Relaxed surfaces of B3Pd20In4 (P-3m1)

Miller indices refer to the conventional cell with roughly a = 5.7 Å, c = 14.0 Å. A slab's termination, or an adsorbate's site, needn't be the most stable one. Unless it was free, the lattice is the bulk crystal's, which may come from another functional.

A (0001) slab (3 B, 4 In and 20 Pd atoms), relaxed in RPBE:
27
Lattice="5.8334 0 0 -2.9167 5.0519 0 0 0 26.3141" pbc="T T F"
Pd 0 1.649 7.212
In 2.917 1.684 7.154
Pd -1.489 4.227 7.212
Pd 1.489 4.227 7.212
B 0 3.368 8.393
In 0 0 9.634
Pd 2.917 0.018 9.633
Pd 1.474 2.517 9.633
Pd 4.359 2.517 9.633
Pd 1.487 0.858 11.962
Pd 4.347 0.858 11.962
Pd 2.917 3.335 11.962
Pd 0 3.368 11.994
B 0 0 13.157
Pd 2.917 1.684 14.32
Pd 0 1.717 14.352
Pd -1.43 4.193 14.352
Pd 1.43 4.193 14.352
In 0 0 16.68
Pd -1.443 2.535 16.681
Pd 1.443 2.535 16.681
Pd 0 5.034 16.681
B 2.917 1.684 17.921
Pd 1.428 0.824 19.102
Pd 4.405 0.824 19.102
Pd 2.917 3.403 19.102
In 0 3.368 19.16

A (0001) slab with C added as an adsorbate (9 B, 1 C, 12 In and 60 Pd atoms), relaxed in RPBE with the first 42 atoms held:
82
Lattice="0 10.1037 0 -8.7501 5.0519 0 0 0 26.3141" pbc="T T F"
In -2.917 1.684 5.904
In -5.833 6.736 5.904
In 0 6.736 5.904
Pd 0 1.649 5.962
Pd -7.322 4.227 5.962
Pd -4.345 4.227 5.962
Pd -1.489 4.227 5.962
Pd -2.917 6.701 5.962
Pd -7.261 9.279 5.962
Pd -4.405 9.279 5.962
Pd -1.428 9.279 5.962
Pd -5.833 11.753 5.962
B -5.833 3.368 7.143
B 0 3.368 7.143
B -2.917 8.42 7.143
In 0 0 8.384
Pd -4.359 2.517 8.383
Pd -1.474 2.517 8.383
Pd -5.833 5.07 8.383
In -2.917 5.052 8.384
Pd 0 5.07 8.383
Pd -7.276 7.569 8.383
Pd -4.391 7.569 8.383
Pd -1.443 7.569 8.383
In -5.833 10.104 8.384
Pd -2.917 10.122 8.383
Pd -7.307 12.621 8.383
Pd -1.487 0.858 10.712
Pd -2.917 3.335 10.712
Pd -5.833 3.368 10.744
Pd 0 3.368 10.744
Pd -7.263 5.91 10.712
Pd -4.404 5.91 10.712
Pd -1.43 5.91 10.712
Pd -5.833 8.387 10.712
Pd -2.917 8.42 10.744
Pd 0 8.387 10.712
Pd -7.32 10.962 10.712
Pd -4.347 10.962 10.712
B 0 0 11.907
B -2.917 5.052 11.907
B -5.833 10.104 11.907
Pd -2.917 1.684 13.075
Pd -0.017 1.718 13.102
Pd -7.254 4.207 13.102
Pd -4.412 4.188 13.091
Pd -1.42 4.188 13.09
Pd -5.833 6.736 13.075
Pd 0 6.736 13.075
Pd -2.916 6.779 13.091
Pd -4.354 9.23 13.102
Pd -1.479 9.23 13.102
Pd -7.329 9.26 13.102
Pd -5.816 11.821 13.102
In -2.916 5.052 15.341
In 0.001 0 15.419
Pd -7.339 7.605 15.393
Pd -2.916 10.05 15.393
In -5.833 10.103 15.419
Pd -7.245 12.656 15.393
Pd -4.36 2.557 15.464
Pd -1.473 2.557 15.464
Pd -5.799 5.049 15.464
Pd -0.034 5.049 15.464
Pd -4.355 7.55 15.464
Pd -1.478 7.549 15.464
B -5.922 6.787 16.626
B -2.916 11.686 16.629
B -8.662 11.838 16.629
Pd -1.42 0.858 17.864
Pd -7.294 5.852 17.864
In -8.665 8.37 17.913
Pd -5.799 8.443 17.864
Pd -0.032 8.442 17.865
In -2.915 8.516 17.914
Pd -7.286 10.904 17.864
Pd -4.41 10.962 17.865
In -5.916 13.422 17.914
Pd -2.913 3.392 18.025
Pd -4.351 5.88 18.021
Pd -1.478 5.879 18.025
C -2.916 5.051 18.979

A (0001) slab with C added as an adsorbate (9 B, 1 C, 12 In and 60 Pd atoms), relaxed in RPBE with the first 42 atoms held:
82
Lattice="0 10.1037 0 -8.7501 5.0519 0 0 0 26.3141" pbc="T T F"
In -2.917 1.684 5.904
In -5.833 6.736 5.904
In 0 6.736 5.904
Pd 0 1.649 5.962
Pd -7.322 4.227 5.962
Pd -4.345 4.227 5.962
Pd -1.489 4.227 5.962
Pd -2.917 6.701 5.962
Pd -7.261 9.279 5.962
Pd -4.405 9.279 5.962
Pd -1.428 9.279 5.962
Pd -5.833 11.753 5.962
B -5.833 3.368 7.143
B 0 3.368 7.143
B -2.917 8.42 7.143
In 0 0 8.384
Pd -4.359 2.517 8.383
Pd -1.474 2.517 8.383
Pd -5.833 5.07 8.383
In -2.917 5.052 8.384
Pd 0 5.07 8.383
Pd -7.276 7.569 8.383
Pd -4.391 7.569 8.383
Pd -1.443 7.569 8.383
In -5.833 10.104 8.384
Pd -2.917 10.122 8.383
Pd -7.307 12.621 8.383
Pd -1.487 0.858 10.712
Pd -2.917 3.335 10.712
Pd -5.833 3.368 10.744
Pd 0 3.368 10.744
Pd -7.263 5.91 10.712
Pd -4.404 5.91 10.712
Pd -1.43 5.91 10.712
Pd -5.833 8.387 10.712
Pd -2.917 8.42 10.744
Pd 0 8.387 10.712
Pd -7.32 10.962 10.712
Pd -4.347 10.962 10.712
B 0 0 11.907
B -2.917 5.052 11.907
B -5.833 10.104 11.907
Pd -0.003 1.716 13.11
Pd -4.41 4.188 13.091
Pd -1.433 4.191 13.11
Pd -5.847 6.733 13.077
Pd -0.01 6.726 13.077
Pd -2.931 6.767 13.099
Pd -7.329 9.24 13.09
Pd -4.35 9.23 13.085
Pd -1.495 9.243 13.091
Pd -5.848 11.826 13.085
Pd -2.919 11.787 13.071
Pd -7.272 14.286 13.099
Pd -1.459 2.525 15.443
Pd -5.853 5.007 15.413
In -2.927 5.037 15.417
Pd -4.39 7.577 15.441
Pd -1.507 7.584 15.413
In -5.849 10.095 15.371
Pd -2.951 10.064 15.405
In -0.018 10.102 15.417
Pd -7.301 12.617 15.441
Pd -4.427 12.62 15.405
Pd -7.316 7.603 15.462
Pd -8.741 10.07 15.462
B -5.869 6.678 16.649
B -0.068 6.734 16.649
B -2.948 11.769 16.64
Pd -3.029 3.387 17.832
Pd -1.505 5.832 17.841
Pd -7.369 5.884 17.841
Pd -1.498 10.839 17.832
Pd -4.425 10.917 17.818
In -5.863 3.41 17.919
Pd -4.366 5.888 17.851
Pd -5.803 8.448 17.895
In -2.895 8.374 17.919
Pd -0.001 8.43 17.851
Pd -7.252 10.958 17.895
In -0.278 3.207 18.125
C -7.181 9.326 18.907

A (0001) slab with CH3 added as an adsorbate (9 B, 1 C, 3 H, 12 In and 60 Pd atoms), relaxed in RPBE with the first 42 atoms held:
85
Lattice="0 10.1037 0 -8.7501 5.0519 0 0 0 26.3141" pbc="T T F"
In -2.917 1.684 5.904
In -5.833 6.736 5.904
In 0 6.736 5.904
Pd 0 1.649 5.962
Pd -7.322 4.227 5.962
Pd -4.345 4.227 5.962
Pd -1.489 4.227 5.962
Pd -2.917 6.701 5.962
Pd -7.261 9.279 5.962
Pd -4.405 9.279 5.962
Pd -1.428 9.279 5.962
Pd -5.833 11.753 5.962
B -5.833 3.368 7.143
B 0 3.368 7.143
B -2.917 8.42 7.143
In 0 0 8.384
Pd -4.359 2.517 8.383
Pd -1.474 2.517 8.383
Pd -5.833 5.07 8.383
In -2.917 5.052 8.384
Pd 0 5.07 8.383
Pd -7.276 7.569 8.383
Pd -4.391 7.569 8.383
Pd -1.443 7.569 8.383
In -5.833 10.104 8.384
Pd -2.917 10.122 8.383
Pd -7.307 12.621 8.383
Pd -1.487 0.858 10.712
Pd -2.917 3.335 10.712
Pd -5.833 3.368 10.744
Pd 0 3.368 10.744
Pd -7.263 5.91 10.712
Pd -4.404 5.91 10.712
Pd -1.43 5.91 10.712
Pd -5.833 8.387 10.712
Pd -2.917 8.42 10.744
Pd 0 8.387 10.712
Pd -7.32 10.962 10.712
Pd -4.347 10.962 10.712
B 0 0 11.907
B -2.917 5.052 11.907
B -5.833 10.104 11.907
Pd -2.918 1.686 13.065
Pd -0.001 1.719 13.102
Pd -4.408 4.191 13.088
Pd -1.427 4.19 13.089
Pd -5.832 6.734 13.065
Pd -0.002 6.734 13.063
Pd -2.918 6.773 13.089
Pd -7.322 9.242 13.099
Pd -4.346 9.243 13.102
Pd -1.49 9.246 13.099
Pd -5.835 11.822 13.1
Pd -7.262 14.295 13.1
Pd -4.387 2.544 15.429
Pd -1.452 2.546 15.432
Pd -5.824 5.032 15.429
In -2.922 5.049 15.389
Pd -0.01 5.032 15.424
Pd -7.296 7.577 15.424
Pd -4.355 7.574 15.432
Pd -1.481 7.579 15.424
In -5.836 10.101 15.415
Pd -2.919 10.101 15.424
In -0.004 10.102 15.415
Pd -7.29 12.631 15.423
B -2.922 1.698 16.678
B -5.824 6.724 16.678
B -0.009 6.73 16.67
Pd -1.423 0.84 17.842
Pd -7.32 5.853 17.838
Pd -1.515 5.861 17.836
In -8.716 8.393 17.846
Pd -5.818 8.451 17.842
In -2.922 8.463 17.846
Pd -0.029 8.451 17.845
Pd -7.279 10.905 17.845
Pd -4.425 10.942 17.838
In -5.88 13.445 17.849
Pd -2.926 3.427 17.864
Pd -4.329 5.857 17.864
C -2.935 5.041 19.736
H -2.042 5.557 20.127
H -2.931 4.025 20.167
H -3.813 5.552 20.167
